Relaxed structures: amorphous Si69Al24Ca7 oxide

A learned potential made each cell by melting and quenching, and DFT then relaxed it at 0 K.

A cell of the glass, with its volume free (Al8Ca2O62Si24), relaxed in r2SCAN+rVV10:
96
Lattice="10.9947 0 0 0 10.9947 0 0 0 10.9947" pbc="T T T"
O 9.991 8.671 0.325
O 7.578 2.127 0.351
O 6.947 8.691 0.394
O 1.881 1.305 0.484
O 10.166 1.394 0.458
Al 8.534 9.525 0.468
O 7.651 6.188 0.583
O 5.277 10.922 0.642
Si 0.065 7.542 0.685
Al 3.319 8.255 0.784
Si 8.717 1.394 1.245
Si 0.533 1.16 1.329
O 1.526 8.185 1.252
Al 6.304 7.156 1.45
O 4.622 7.474 1.462
O 8.351 10.864 1.566
O 3.249 9.776 1.899
O 10.531 6.72 1.985
O 0.463 10.723 2.018
Si 4.602 10.732 2.061
O 6.117 5.505 2.308
O 0.616 2.36 2.418
O 8.937 2.396 2.516
Al 1.573 9.555 2.531
O 4.025 1.091 2.735
Ca 8.309 5.608 2.794
O 7.074 7.83 3.003
O 5.61 10.097 3.131
Si 10.325 2.895 3.215
O 10.325 4.493 3.294
O 4.563 3.628 3.395
Si 5.661 4.808 3.649
Al 0.012 6.094 3.561
Si 4.586 2.09 3.871
Si 6.393 8.946 3.941
O 1.581 6.495 4.115
O 7.043 4.189 4.298
O 1.442 9.521 4.275
O 6.003 1.645 4.483
O 10.356 2.233 4.684
O 5.094 5.843 4.741
O 9.881 6.646 4.857
O 5.132 8.453 4.924
O 7.468 9.646 4.931
O 3.491 1.927 5.127
Al 6.796 2.883 5.475
Si 1.778 6.66 5.708
Si 4.808 7.054 5.727
Si 0.582 9.457 5.691
O 9.957 9.645 5.721
Ca 3.512 10.416 5.684
Si 9.79 2.885 6.038
O 9.923 4.451 6.145
O 3.284 6.926 6.145
Si 8.407 9.665 6.237
O 8.283 2.462 6.279
O 1.327 5.216 6.35
Si 9.547 5.994 6.306
O 0.961 7.977 6.265
O 5.383 3.346 6.477
O 7.944 5.953 6.548
O 1.219 10.743 6.504
Si 3.995 2.574 6.563
O 0.166 2.573 7.012
O 5.678 7.084 7.085
O 8.035 8.41 7.195
O 8.044 10.921 7.219
O 2.761 3.341 7.26
O 4.264 1.138 7.374
Si 1.261 3.937 7.365
O 3.532 9.242 7.439
Si 7.224 7.044 7.495
Al 0.548 0.828 7.728
O 10.235 6.486 7.736
O 10.277 10.932 8.489
Si 8.737 0.308 8.654
O 0.759 4.575 8.765
Si 4.889 1.064 8.873
O 1.431 1.715 8.893
O 6.262 1.796 9.047
O 8.703 1.916 8.997
Si 3.586 9.467 8.973
Si 10.74 5.802 9.147
O 7.344 6.693 9.055
O 5.113 10.409 9.133
O 2.492 10.502 9.602
O 7.161 4.158 9.747
Si 7.457 2.584 9.803
O 3.861 1.718 9.903
O 9.437 5.214 9.891
O 7.939 10.463 9.882
Si 2.372 1.084 9.989
Si 7.871 5.586 10.115
O 3.716 8.343 10.088
O 0.447 6.748 10.288
Al 6.231 10.025 10.519

A cell of the glass, with its volume free (Al8Ca3O63Si24), relaxed in r2SCAN+rVV10:
98
Lattice="10.9562 0 0 0 10.9562 0 0 0 10.9562" pbc="T T T"
Ca 1.162 3.629 0.276
Si 9.148 1.343 0.593
O 9.535 2.94 0.574
Si 8.162 6.058 0.823
O 1.867 5.464 1.035
O 8.357 7.645 0.986
Si 9.813 8.34 1.174
O 10.831 7.122 1.341
O 5.543 8.307 1.271
O 4.527 2.217 1.517
Ca 0.589 0.614 2.131
Si 1.064 6.331 2.072
O 9.281 1.04 2.156
O 5.542 10.756 2.264
O 1.233 2.764 2.387
O 8.22 5.442 2.356
Si 5.024 9.243 2.437
O 9.964 9.344 2.422
O 3.389 9.429 2.452
Si 5.292 1.353 2.634
O 6.695 2.022 2.943
O 1.808 7.452 2.998
O 0.447 5.262 3.162
Al 8.094 1.165 3.485
Si 1.231 3.891 3.541
Si 2.359 8.843 3.536
O 1.275 10.093 3.701
Si 7.933 6.103 3.837
O 4.276 1.428 3.928
O 6.286 6.111 3.872
O 5.325 8.555 3.917
Al 9.053 9.226 3.943
O 8.498 7.59 4.024
O 7.96 10.512 4.03
O 2.747 4.28 4.084
O 10.758 0.935 4.584
O 8.683 2.453 4.622
O 0.39 3.37 4.844
Si 5.521 7.205 4.753
O 2.837 8.745 5.042
Si 0.538 10.538 5.09
Si 10.171 2.34 5.184
O 4.128 6.346 5.224
Si 3.716 4.69 5.296
Si 4.718 1.947 5.378
O 4.981 3.616 5.387
O 8.227 5.45 5.352
O 10.327 9.457 5.42
O 6.135 1.266 5.777
O 6.303 7.519 6.188
Al 2.969 7.663 6.328
O 1.481 10.942 6.306
O 3.501 1.693 6.395
Ca 7.456 3.456 6.471
O 2.99 4.601 6.719
Al 7.924 6.694 6.656
O 8.373 10.793 6.667
O 9.937 2.495 6.817
O 1.587 6.824 6.855
Si 6.91 0.366 6.982
Al 9.477 9.542 7.112
Si 2.343 0.979 7.25
O 0.441 4.589 7.323
O 8.848 7.968 7.251
Si 1.815 5.402 7.522
O 5.981 10.151 7.534
O 3.968 8.097 7.582
Al 5.6 8.494 7.66
Si 0.096 3.115 7.828
O 7.115 1.653 7.946
O 1.365 2.118 7.91
O 7.313 5.671 7.98
O 3.005 0.106 8.394
O 10.478 10.219 8.399
O 5.009 5.102 9.063
O 2.261 5.309 9.08
O 6.005 7.644 9.237
O 10.479 3.407 9.319
Si 6.366 5.986 9.274
Al 6.946 1.982 9.623
O 7.801 3.522 9.567
O 5.271 2.017 9.916
Si 10.84 10.226 9.948
Si 3.638 5.287 9.981
Si 2.933 10.67 9.959
Si 9.187 3.864 10.241
O 4.088 9.651 10.318
O 1.464 10.057 10.296
O 3.449 3.783 10.693
O 3.883 6.662 10.729
Al 4.822 8.109 10.662
O 10.051 9.07 10.718
O 10.494 0.655 10.839
O 7.825 0.998 10.756
O 2.9 1.179 10.767
O 9.332 5.357 10.835
O 6.85 5.801 10.835
Si 4.11 2.3 10.935

A cell of the glass, with its volume free (Al10Ca2O67Si25), relaxed in r2SCAN+rVV10:
104
Lattice="11.3704 0 0 0 11.3704 0 0 0 11.3704" pbc="T T T"
O 10.75 9.221 0.114
Si 7.484 11.203 0.136
O 4.128 8.54 0.435
O 1.853 10.837 0.366
O 9.568 2.213 0.538
O 5.527 3.443 0.486
Al 1.222 9.246 0.454
O 3.365 1.674 0.649
Si 7.838 6.547 0.766
O 8.587 10.374 0.925
O 3.658 5.68 1.062
O 6.366 7.018 1.062
O 8.853 7.779 1.108
Si 2.769 0.338 1.335
O 6.629 0.571 1.325
Si 9.567 9.176 1.316
Ca 7.717 3.057 1.479
Al 5.141 8.038 1.717
O 4.12 10.921 1.721
O 8.328 5.403 1.826
O 1.398 8.357 1.858
O 10.984 6.436 2.291
Si 5.598 11.048 2.319
O 6.004 9.461 2.542
O 1.92 0.72 2.65
Si 3.526 5.824 2.663
O 10.187 9.492 2.75
Si 0.872 7.241 2.879
Al 9.473 6.088 3.03
O 4.62 6.986 3.092
O 3.511 4.267 3.241
O 2.094 6.286 3.256
O 5.607 0.639 3.597
O 7.474 3.078 3.899
O 8.984 7.582 4.01
Si 2.196 0.743 4.236
O 9.547 4.866 4.228
Si 10.236 8.658 4.176
O 0.916 3.355 4.264
O 0.313 7.957 4.259
Si 2.545 3.591 4.368
O 3.111 2.055 4.588
Ca 6.729 8.382 4.571
O 2.93 10.738 4.648
Si 8.853 3.544 4.675
O 9.886 2.312 4.766
O 7.82 10.598 4.751
Al 6.327 0.081 5.027
O 0.775 0.875 5.022
Si 0.076 2.329 5.239
Al 6.454 3.074 5.39
O 10.109 9.643 5.455
O 5.379 10.057 5.514
O 5.288 4.245 5.725
O 2.656 4.492 5.688
Si 3.806 10.147 5.861
O 6.494 1.449 6.133
O 8.021 3.799 6.125
Si 8.744 10.27 6.059
O 3.352 8.644 6.176
Si 3.985 4.643 6.598
O 0.063 2.647 6.82
O 7.905 9.077 6.809
O 4.002 6.228 6.965
O 8.821 0.151 7.075
O 3.703 11.242 7.075
Si 3.285 7.583 7.402
Al 7.447 1.069 7.65
O 3.817 3.684 7.843
Si 8.228 4.041 7.786
O 1.672 7.574 7.809
O 9.805 4.35 7.976
O 7.333 5.306 8.188
O 7.662 2.639 8.34
Si 11.027 3.286 8.273
O 1.677 10.265 8.288
O 6.447 11.039 8.389
Si 2.855 11.338 8.444
Al 7.439 9.242 8.48
O 4.026 8.172 8.687
Si 1.182 8.79 8.742
O 2.511 1.416 8.928
Al 2.604 3.176 8.943
O 1.01 3.852 8.906
O 10.972 8.969 8.915
O 6.719 7.78 8.955
O 10.279 2.244 9.262
Si 6.804 6.254 9.422
O 3.948 10.608 9.591
O 8.638 9.611 9.677
Si 5.469 11.257 9.699
O 5.394 5.733 9.969
Si 10.164 9.873 9.987
O 5.245 1.425 10.102
Al 3.68 8.788 10.231
O 10.535 0.028 10.288
O 1.848 8.604 10.259
O 8.098 0.844 10.394
O 3.564 3.6 10.412
Si 9.695 1.443 10.534
O 7.952 6.044 10.602
O 6.256 10.362 10.795
Si 4.463 2.426 11.145
Al 4.588 4.92 11.221

A cell of the glass, with its volume free (Al8Ca2O64Si25), relaxed in r2SCAN+rVV10:
99
Lattice="11.0951 0 0 0 11.0951 0 0 0 11.0951" pbc="T T T"
Si 6.116 9.373 0.146
O 2.739 9.468 0.093
Si 6.613 3.378 0.267
O 5.081 3.743 0.373
O 1.202 4.828 0.894
O 8.987 6.817 0.945
O 7.574 4.608 0.96
O 5.073 10.185 1.048
O 4.148 6.322 1.137
O 1.122 7.679 1.057
O 7.103 8.595 1.159
Si 3.541 9.887 1.435
O 6.968 2.341 1.53
O 8.464 0.087 1.705
Al 1.094 6.17 1.925
Si 8.267 7.844 1.973
O 2.915 0.086 2.075
O 0.114 10.625 2.123
O 3.57 8.589 2.471
Si 9.647 10.499 2.519
Al 7.199 0.873 2.591
Si 3.827 6.987 2.558
O 9.372 8.87 2.565
Al 7.824 3.605 2.691
Al 1.448 0.453 2.868
O 1.156 2.128 3.122
O 9.327 4.335 3.112
O 10.866 6.462 3.051
O 2.439 6.352 3.156
O 7.566 6.99 3.178
O 6.465 4.471 3.373
Ca 0.661 8.624 3.404
O 8.116 2.049 3.696
O 4.958 6.614 3.722
O 6.271 10.951 3.665
Si 6.47 5.994 3.819
Si 10.314 5.25 3.947
O 9.604 11.055 4.058
O 0.62 4.473 4.343
O 1.618 10.688 4.406
Si 0.816 2.853 4.486
Si 9.212 1.359 4.754
O 10.509 2.273 5.079
O 4.092 10.074 5.056
Si 5.679 10.395 5.066
Ca 2.861 5.304 5.346
O 10.879 8.421 5.29
O 9.664 5.63 5.401
O 6.978 5.798 5.43
O 2.153 2.922 5.469
O 6.414 9.001 5.601
Si 2.624 10.448 5.652
O 8.465 1.016 6.119
O 5.891 0.4 6.232
Si 8.43 6.041 6.3
O 6.659 2.864 6.55
O 2.026 9.182 6.493
O 2.743 0.646 6.632
Al 6.333 4.506 6.615
O 8.387 7.573 6.719
Si 0.428 8.729 6.681
Si 7.044 1.351 6.826
O 4.726 5.007 6.765
Si 2.411 2.193 6.961
Si 7.032 8.448 6.993
O 7.971 4.954 7.481
O 0.956 2.406 7.613
O 2.43 5.757 7.565
O 0.393 7.38 7.609
O 10.811 9.869 7.607
O 3.492 2.991 7.802
O 6.057 7.423 7.828
O 7.42 9.613 7.983
Al 3.712 4.697 8.235
O 7.268 1.036 8.394
Si 1.384 6.54 8.53
O 9.674 2.614 8.571
Si 0.069 2.16 8.936
Al 8.556 3.848 8.956
Si 7.703 10.747 9.082
Si 10.733 10.309 9.157
O 0.35 0.63 9.362
O 0.568 5.444 9.388
O 4.801 5.767 9.429
Si 5.856 7.022 9.387
O 2.151 7.468 9.637
O 9.203 10.56 9.586
O 7.157 3.269 9.867
O 2.852 4.479 10.009
O 9.267 4.978 10.067
O 7.17 6.472 10.146
O 0.642 2.962 10.226
O 5.387 8.308 10.246
O 0.277 9.218 10.16
Si 1.252 4.417 10.444
O 6.799 10.53 10.382
Si 1.552 8.454 10.795
Al 4.163 5.105 11.011
Si 8.307 5.742 11.051
